Relaxed structures: amorphous Zr77Zn13Nb5Te5 oxide

A learned potential made each cell by melting and quenching, and DFT then relaxed it at 0 K.

A cell of the glass, with its volume free (Nb2O65Te2Zn4Zr26), relaxed in r2SCAN+rVV10:
99
Lattice="10.7112 0 0 0 10.7112 0 0 0 10.7112" pbc="T T T"
O 4.341 9.4 0.064
Nb 3.995 0.531 0.421
O 8.784 5.462 0.462
O 0.888 2.332 0.635
Zr 2.28 8.535 0.648
O 10.311 10.219 0.665
Zr 7.395 0.944 0.821
O 3.509 5.209 0.837
O 6.929 9.549 0.777
O 9.283 1.939 1.095
O 3.344 2.392 1.096
O 0.599 7.665 1.106
Zn 5.19 3.008 1.236
O 0.388 4.814 1.198
O 6.142 6.07 1.267
O 2.331 10.586 1.254
O 7.204 3.169 1.354
O 5.413 0.882 1.639
Te 0.071 0.924 1.744
Zr 2.111 3.958 1.731
Zr 9.96 6.513 1.888
Nb 4.715 5.9 2.42
O 3.516 7.438 2.479
Zn 7.254 9.199 2.596
O 8.217 0.235 2.703
O 5.131 4.03 2.843
O 8.684 7.854 2.767
Zr 7.19 3.935 3.27
O 2.932 5.05 3.333
O 1.022 3.258 3.426
O 8.726 5.335 3.354
O 0.344 6.258 3.656
Te 3.247 10.572 3.739
O 1.683 8.89 3.827
O 6.624 2.088 3.94
O 6.159 5.932 3.959
O 9.006 2.916 4.135
O 4.042 1.668 4.192
Zr 2.268 6.834 4.327
O 6.521 8.691 4.301
O 1.766 0.793 4.381
Zr 7.91 7.05 4.479
Zr 8.246 1.007 4.557
Zr 10.277 4.521 4.642
Zr 2.457 2.894 4.822
O 10.064 0.288 5.104
Zr 0.348 9.191 5.348
O 4.074 6.999 5.372
O 3.892 9.944 5.373
O 1.505 4.819 5.532
Zr 5.506 2.245 5.613
O 4.135 3.841 5.596
O 6.799 4.062 5.643
O 9.228 8.23 5.61
O 6.646 0.275 5.853
Zr 5.266 5.535 6.027
O 8.964 5.674 5.957
O 1.406 7.589 6.062
Zr 5.524 8.967 6.107
O 6.679 7.208 6.426
O 10.222 3.58 6.634
O 8.6 1.82 6.712
O 1.71 2.357 6.665
Zr 10.605 1.252 6.908
O 1.212 10.166 6.924
O 4.273 1.444 7.044
Zr 8.232 3.927 7.231
Zn 3.106 10.679 7.308
Zr 8.712 7.411 7.542
O 6.474 2.519 7.602
Zr 1.415 4.277 7.554
O 3.784 8.821 7.612
O 9.159 10.209 7.553
O 5.039 4.837 7.883
O 2.452 5.956 7.948
Zr 7.403 0.611 7.968
O 6.271 9.587 7.997
Zr 2.007 8.003 8.078
O 10.524 7.866 8.231
O 7.948 5.694 8.337
Zr 4.731 2.561 8.729
O 0.088 1.055 8.883
O 2.877 3.602 8.971
O 0.235 4.032 9.146
O 3.295 1.016 9.381
O 8.203 3.488 9.377
O 8.205 8.298 9.352
Zr 10.036 9.736 9.355
Zr 3.875 5.558 9.483
Zn 1.637 1.988 9.574
O 5.672 6.763 9.607
O 1.409 9.31 9.628
O 8.268 0.356 9.786
Zr 6.197 8.69 9.849
O 5.786 1.168 9.881
O 2.905 7.287 9.937
O 5.361 3.982 10.192
Zr 7.041 5.175 10.166
Zr 9.801 3.676 10.689

A cell of the glass, with its volume free (Nb2O66TeZn5Zr27), relaxed in r2SCAN+rVV10:
101
Lattice="10.9627 0 0 0 10.9627 0 0 0 10.9627" pbc="T T T"
Zr 10.069 2.952 0.022
O 2.739 0.855 0.076
O 1.694 5.945 0.061
O 8.787 7.39 0.058
Zr 4.237 10.237 0.116
O 6.017 6.557 0.469
O 3.263 3.885 0.588
Zr 5.361 4.639 0.836
Zr 7.751 9.153 0.792
O 8.486 2.387 1.24
O 4.769 0.811 1.496
O 0.462 3.429 1.481
Zn 7.756 6.384 1.468
O 7.156 10.913 1.612
O 10.799 6.379 1.662
Zr 3.314 2.216 1.76
Zr 0.024 0.155 1.896
O 9.771 9.454 1.934
O 7.177 4.699 1.992
Zr 1.763 5.253 2.064
O 4.393 9.351 2.207
O 3.917 5.774 2.254
O 7.356 8.052 2.419
O 5.068 3.256 2.489
O 1.274 9.68 2.691
O 1.775 1.16 2.792
Zr 10.865 8.012 2.96
Zr 7.576 3.06 3.129
O 1.864 7.137 3.08
Zr 5.666 10.855 3.14
O 2.542 3.647 3.151
Zr 4.012 7.626 3.233
O 10.229 1.211 3.274
Zr 0.538 2.837 3.733
O 9.242 6.861 3.769
O 0.466 4.976 3.856
O 9.286 3.565 3.964
O 6.806 1.348 4.129
Zr 4.558 4.635 4.058
O 5.601 6.668 4.082
Nb 2.361 10.516 4.113
O 3.962 0.512 4.182
Zr 7.396 7.748 4.417
O 6.17 9.409 4.432
O 6.467 3.953 4.674
O 3.066 8.811 4.692
O 0.247 8.418 4.907
Zr 9.767 5.284 4.991
O 3.285 6.002 5.023
O 4.069 3.149 5.309
O 8.659 9.16 5.299
O 1.278 2.623 5.529
Zn 7.5 10.741 5.486
Zr 1.761 7.151 5.638
O 1.28 10.763 5.56
O 7.887 6.221 5.88
Zr 5.959 2.37 6.049
O 9.162 0.644 6.163
Zr 10.32 9.884 6.242
O 0.108 6.129 6.33
O 6.071 0.398 6.627
O 9.941 3.84 6.623
Zr 2.775 2.955 6.87
O 7.552 2.837 7.103
O 1.901 8.389 7.207
Zn 2.652 10.134 7.364
Te 7.116 5.591 7.525
O 2.651 1.032 7.587
Zr 9.35 2.107 7.559
O 4.82 2.95 7.598
O 1.92 4.662 7.72
O 9.909 8.963 7.929
O 10.733 0.529 8.143
Zr 10.81 4.952 8.083
Zn 5.403 10.579 8.128
O 6.432 7.219 8.228
O 8.757 5.628 8.342
O 3.344 6.754 8.811
O 4.078 9.437 8.804
O 0.129 2.962 9.003
O 0.473 6.696 8.998
O 2.861 2.877 9.217
O 1.528 10.164 9.276
Zr 1.561 1.291 9.37
Zn 4.846 2.448 9.413
Zr 2.017 8.163 9.387
Zr 10.291 10.048 9.499
O 8.629 2.086 9.563
Zr 2.836 4.909 9.646
O 5.541 0.597 9.833
O 4.818 5.144 9.832
Zr 5.091 7.37 9.804
O 10.055 4.876 10.32
O 8.488 10.46 10.324
O 0.265 8.539 10.682
O 5.992 9.086 10.719
O 6.089 2.986 10.826
Nb 10.54 6.673 10.776
O 10.916 0.945 10.927
Zr 7.274 1.304 10.866
O 3.381 8.349 10.929

A cell of the glass, with its volume free (Nb2O65Te2Zn4Zr26), relaxed in r2SCAN+rVV10:
99
Lattice="10.8092 0 0 0 10.8092 0 0 0 10.8092" pbc="T T T"
Zr 4.801 0.682 0.017
O 6.954 0.765 0.014
O 5.316 2.765 0.017
O 0.041 7.442 0.19
O 6.156 6.999 0.36
O 2.563 6.222 0.522
Zr 4.172 7.643 0.564
O 0.339 1.527 0.656
O 5.258 9.538 0.747
O 9.506 9.609 0.665
Zr 7.277 9.61 0.803
O 8.787 6.138 0.945
O 0.349 4.697 1.042
O 2.976 3.627 1.258
Zn 2.054 1.908 1.386
O 3.389 0.422 1.511
O 6.976 4.286 1.498
O 8.706 2.163 1.748
Zr 9.935 0.447 1.843
Zr 5.005 3.777 1.83
O 0.964 9.919 1.79
Zr 9.241 4.139 1.984
Te 1.864 5.31 2.016
Zr 9.778 7.672 2.007
Zr 6.985 6.277 2.139
O 4.777 5.92 2.19
O 7.741 8.161 2.184
O 3.363 8.475 2.328
O 7.944 10.747 2.527
O 0.751 6.862 2.746
Nb 2.62 10.052 2.809
O 5.447 2.032 2.868
O 9.036 5.867 3.273
O 2 1.532 3.438
Zr 7.407 1.709 3.396
O 10.607 3.614 3.624
O 10.307 0.579 3.783
O 8.051 3.571 3.778
O 4.121 3.973 3.754
O 10.052 8.654 3.777
O 6.522 6.128 4.072
O 3.972 10.79 4.167
Zr 3.826 2.098 4.457
Zr 4.408 5.894 4.452
O 1.923 9.305 4.547
Zr 0.51 2.112 4.747
O 2.547 6.46 4.704
Zr 0.839 7.531 4.712
O 4.854 7.877 5.02
Zr 9.127 4.706 5.141
O 7.589 9.059 5.095
O 8.168 1.126 5.159
Zr 9.252 10.06 5.154
O 2.187 3.037 5.631
Zr 6.839 7.381 5.651
Zr 3.818 9.407 5.7
O 0.183 5.812 5.771
O 5.135 2.241 5.904
O 5.386 5.423 6.217
O 8.509 6.373 6.169
O 10.314 3.242 6.306
O 10.576 8.738 6.284
O 10.722 0.571 6.352
O 7.816 3.656 6.424
O 5.334 10.297 6.571
O 2.595 0.156 6.832
Zr 1.334 4.489 6.909
Zr 8.704 1.844 7.11
O 2.479 8.424 7.055
Zr 5.94 3.767 7.173
Nb 1.007 10.052 7.339
O 8.402 10.56 7.305
Zn 9.903 7.144 7.44
Zn 4.29 1.046 7.475
O 2.871 5.495 7.58
O 6.375 7.945 7.565
O 4.147 2.929 8.061
Zr 6.669 9.975 8.091
O 6.874 2.01 8.212
O 0.533 5.877 8.512
Zr 2.392 7.166 8.638
O 0.557 8.46 8.615
O 1.415 3.266 8.691
O 8.656 6.579 8.933
O 0.728 0.064 9.019
O 9.224 1.981 9.045
O 6.523 4.635 9.009
O 4.946 10.788 9.016
Zr 6.594 6.751 9.213
O 4.369 7.057 9.362
Zn 0.242 1.952 9.589
Te 3.174 3.486 9.564
O 7.282 8.883 9.705
O 2.969 1.707 10.135
Zr 7.468 2.741 10.078
Zr 10.02 5.726 10.11
O 2.59 8.673 10.324
Zr 0.698 9.31 10.494
O 9.066 3.965 10.569

A cell of the glass, with its volume free (Nb2O66TeZn5Zr27), relaxed in r2SCAN+rVV10:
101
Lattice="10.8348 0 0 0 10.8348 0 0 0 10.8348" pbc="T T T"
O 1.657 8.798 0.121
Zr 8.115 10.191 0.257
O 6.185 0.394 0.486
O 3.194 2.876 0.478
O 2.63 5.916 0.553
O 9.059 8.21 0.619
O 8.935 1.689 1.018
O 1.651 0.602 1.187
O 5.631 6.508 1.167
O 7.094 3.644 1.39
O 1.12 4.123 1.411
O 4.121 9.742 1.412
Te 9.065 3.361 1.982
Zr 2.022 9.584 2.073
Zn 10.123 0.315 2.161
Zr 2.143 2.471 2.239
O 8.345 10.129 2.243
Zr 4.886 7.946 2.335
Zr 5.419 0.35 2.375
Zr 1.89 5.847 2.493
O 0.014 6.467 2.534
Zr 9.271 7.587 2.501
Zr 6.305 5.174 2.575
O 2.865 7.757 2.59
O 0.005 2.177 2.684
O 0.103 9.197 2.655
O 3.27 4.307 2.793
O 8.023 6.018 2.771
O 3.815 1.386 3.003
O 6.063 9.382 3.161
O 6.893 1.154 3.482
O 8.581 3.146 3.794
O 5.241 6.645 3.845
O 5.535 3.935 4.02
O 1.844 10.509 4.005
O 9.705 0.44 4.342
O 2 2.702 4.304
O 9.006 8.542 4.282
Zr 7.817 10.29 4.413
O 2.251 5.869 4.572
Zr 10.646 2.341 4.796
Zr 3.493 4.246 4.834
Zr 0.028 9.491 4.782
O 4.987 0.261 4.954
Zr 6.189 2.319 5.036
O 10.699 4.333 5.031
Zr 2.963 0.966 5.158
O 7.549 6.219 5.536
O 1.257 8.239 5.619
O 6.825 8.938 5.77
Zr 5.676 6.795 5.935
O 4.279 2.551 5.953
O 10.028 6.703 6.02
Zr 8.964 4.747 6.119
O 7.179 0.749 6.168
O 1.122 1.459 6.205
O 7.221 3.467 6.305
Zr 1.113 6.105 6.261
O 4.352 8.329 6.297
O 9.499 9.664 6.377
O 4.66 5.178 6.451
Nb 5.233 9.971 6.509
O 2.285 4.205 6.63
O 9.585 2.608 6.714
Zr 8.481 7.794 6.795
O 3.286 10.56 6.754
Zn 2.222 8.983 7.136
O 10.8 4.814 7.594
Zr 0.904 2.966 7.681
Zr 7.648 1.979 7.817
O 2.107 7.122 7.79
O 6.522 7.361 7.8
O 8.517 5.752 7.85
Zr 4.279 3.849 8.033
Zn 9.894 10.519 8.024
O 5.722 10.351 8.249
O 5.848 2.546 8.499
O 0.807 9.498 8.6
O 9.079 8.39 8.677
O 0.225 1.254 8.8
O 2.622 2.776 8.821
O 8.373 0.507 9.119
O 3.026 5.178 9.141
O 8.505 3.306 9.313
O 5.549 5.01 9.353
Zr 9.633 5.148 9.374
O 3.315 10.793 9.578
Zr 6.439 6.826 9.745
Zr 2.59 7.129 9.733
O 0.33 3.618 9.816
O 4.401 7.962 9.816
O 0.33 6.478 9.937
Zr 1.447 0.108 9.968
Zn 9.697 1.883 10.057
Zr 10.494 8.37 10.062
Zr 5 9.965 10.105
Zn 6.813 3.825 10.238
Nb 2.112 4.111 10.501
O 8.051 5.825 10.456
O 6.726 8.796 10.551
O 10.24 10.402 10.818

A cell of the glass, with its volume free (O65Te3Zn5Zr27), relaxed in r2SCAN+rVV10:
100
Lattice="10.9089 0 0 0 10.9089 0 0 0 10.9089" pbc="T T T"
O 3.117 9.545 0.101
O 5.326 2.8 0.243
Zr 10.744 7.379 0.156
O 8.626 2.886 0.259
O 4.359 5.595 0.286
Zr 6.927 1.539 0.477
Zr 7.692 9.328 0.55
Zr 3.187 7.512 0.557
O 9.795 9.185 0.591
Zn 6.121 6.291 0.814
O 6.191 10.635 0.882
O 0.43 0.31 1.198
Zr 8.704 4.898 1.278
Zn 4.253 3.852 1.444
O 9.351 6.795 1.516
O 8.592 0.626 1.558
O 1.516 8.175 1.56
O 10.737 4.296 1.711
Zr 10.197 2.059 1.76
O 2.345 4.174 1.836
O 4.821 7.639 1.812
O 3.131 1.035 1.907
Zr 2.028 10.224 1.977
O 6.834 5.06 2.336
O 6.437 1.801 2.535
O 7.361 8.866 2.543
O 8.74 3.332 2.91
Zr 4.566 1.024 3.225
Zn 8.773 7.821 3.239
Te 1.124 4.574 3.295
O 3.576 9.884 3.433
Zr 7.808 0.221 3.455
O 0.506 2.764 3.516
O 4.583 3.181 3.467
Zr 5.211 8.621 3.475
O 9.834 0.918 3.718
Zr 6.709 3.586 3.747
O 1.082 10.059 3.805
O 5.929 10.501 3.984
O 9.428 6.448 4.226
O 3.683 7.636 4.694
O 8.72 9.642 4.657
O 7.59 1.85 4.789
Zr 9.547 2.708 4.819
O 2.384 4.328 4.842
O 6.275 7.766 5.089
Zr 10.528 10.463 5.212
O 4.223 1.28 5.254
Zr 2.275 9.122 5.341
O 5.667 4.239 5.53
O 8.115 4.241 5.465
Zr 3.897 3.232 5.645
O 10.752 4.218 5.562
O 0.298 8.521 5.618
Zr 9.439 5.812 6.007
Zn 7.671 8.871 6.188
O 10.103 1.404 6.287
O 1.496 10.894 6.252
Zn 5.177 0.089 6.483
Te 4.938 7.466 6.455
O 4.247 9.257 6.504
O 7.017 10.627 6.788
O 2.299 2.618 6.881
Zr 1.415 4.572 6.9
O 8.811 7.494 6.973
Zr 6.84 3.952 7.204
O 3.307 5.128 7.209
O 0.275 6.218 7.196
O 1.982 8.495 7.412
O 9.859 10.038 7.473
Zr 0.865 1.397 7.606
O 5.07 2.741 7.625
O 6.376 7.943 7.698
Zr 10.799 8.205 7.726
O 8.022 2.542 8.009
O 8.528 5.012 7.971
Zr 8.286 0.503 8.067
O 4.147 0.123 8.296
O 0.355 3.509 8.298
O 5.942 5.342 8.404
O 10.058 1.355 8.949
Zr 7.679 6.772 8.91
Zr 2.823 9.52 8.951
Zr 4.032 5.501 9.114
O 1.525 0.281 9.156
Te 4.519 1.788 9.246
Zr 9.492 3.461 9.293
O 6.313 1.178 9.388
O 3.633 7.512 9.39
O 9.546 7.486 9.379
O 0.721 8.888 9.645
O 2.834 3.98 9.663
O 8.41 10.625 9.923
Zr 10.63 10.674 10.274
O 10.244 5.067 10.355
O 6.842 7.83 10.512
O 7.595 5.391 10.572
O 1.615 6.279 10.763
O 0.25 2.472 10.88
Zr 1.227 4.226 10.862

A cell of the glass, with its volume free (Nb2O65Te2Zn4Zr26), relaxed in r2SCAN+rVV10:
99
Lattice="10.7144 0 0 0 10.7144 0 0 0 10.7144" pbc="T T T"
O 1.94 0.277 0.124
Zr 9.627 6.686 0.229
O 5.734 3.616 0.338
Nb 9.334 2.139 0.444
Zr 1.232 4.306 0.63
O 7.571 6.284 0.668
O 0.175 8.22 0.683
O 4.635 7.242 0.779
O 7.534 1.247 0.933
O 6.83 9.332 1.064
O 9.865 10.679 1.237
O 4.178 1.813 1.289
O 10.141 5.267 1.577
Zr 6.304 7.392 1.901
O 2.465 5.206 2.019
O 2.526 9.236 2.048
Zr 2.685 0.549 2.152
Zr 5.992 2.495 2.151
O 1.644 2.642 2.242
O 9.715 2.774 2.227
Zr 8.069 10.371 2.392
Zr 3.276 7.339 2.539
Zr 0.388 8.987 2.621
O 7.172 4.002 2.661
O 9.038 8.49 2.653
O 1.173 7.184 2.924
O 6.351 0.734 3.024
O 4.958 5.993 3.028
O 5.049 8.639 3.087
O 0.984 0.18 3.235
Zr 8.977 4.627 3.255
Zr 2.867 3.839 3.452
O 4.84 3.452 3.628
O 7.362 6.551 3.605
O 9.032 0.835 3.83
O 3.718 0.622 3.948
Zr 0.103 1.933 3.866
Zr 5.372 10.173 4.319
O 9.834 6.117 4.443
O 7.423 9.53 4.363
Nb 5.925 5.108 4.485
O 3.049 7.515 4.522
O 1.92 2.451 4.737
Zr 8.629 7.829 4.704
O 9.998 3.584 4.768
O 10.641 8.638 4.754
O 2.153 4.951 4.934
Zr 1.15 6.714 4.969
O 7.658 4.452 5.08
Zr 8.354 0.401 5.676
O 6.463 1.086 5.699
O 5.395 6.474 5.704
O 10.461 0.785 6.005
Zr 2.967 1.283 6.046
O 5.24 4.035 6.079
Zn 3.624 8.278 6.2
O 4.859 9.683 6.175
O 2.208 10.262 6.335
Zr 9.181 4.875 6.508
O 8.253 6.78 6.461
O 1.675 7.908 6.617
O 8.872 9.311 6.552
Zr 0.361 9.497 6.693
Zn 1.508 4.046 6.761
O 0.303 5.924 6.79
O 8.434 1.863 7.118
Zr 6.402 2.578 7.19
O 4.478 1.631 7.297
O 1.696 2.187 7.375
Zr 4.732 5.615 7.454
O 10.342 3.751 7.715
O 2.75 5.19 7.729
O 7.571 4.277 7.789
Zn 5.391 10.584 7.773
Zr 10.381 1.825 7.935
O 3.74 7.409 8.078
Zr 8.248 7.91 8.146
Zr 1.597 6.807 8.357
O 10.432 8.225 8.351
O 6.837 9.366 8.376
O 0.596 10.696 8.448
O 5.267 3.982 8.71
O 6.174 6.592 8.765
O 6.415 1.342 8.96
O 8.825 6.142 9.144
Te 2.784 10.403 9.241
O 1.965 8.721 9.51
O 9.153 0.754 9.591
Zr 7.086 4.943 9.691
Zn 4.81 7.867 9.676
O 4.596 9.873 9.74
Te 4.349 2.744 10.032
Zr 7.228 10.493 10.03
O 0.754 5.848 10.066
O 8.687 8.824 10.052
Zr 10.525 9.74 10.104
O 0.258 2.631 10.34
O 2.956 3.936 10.359
O 8.433 3.561 10.492
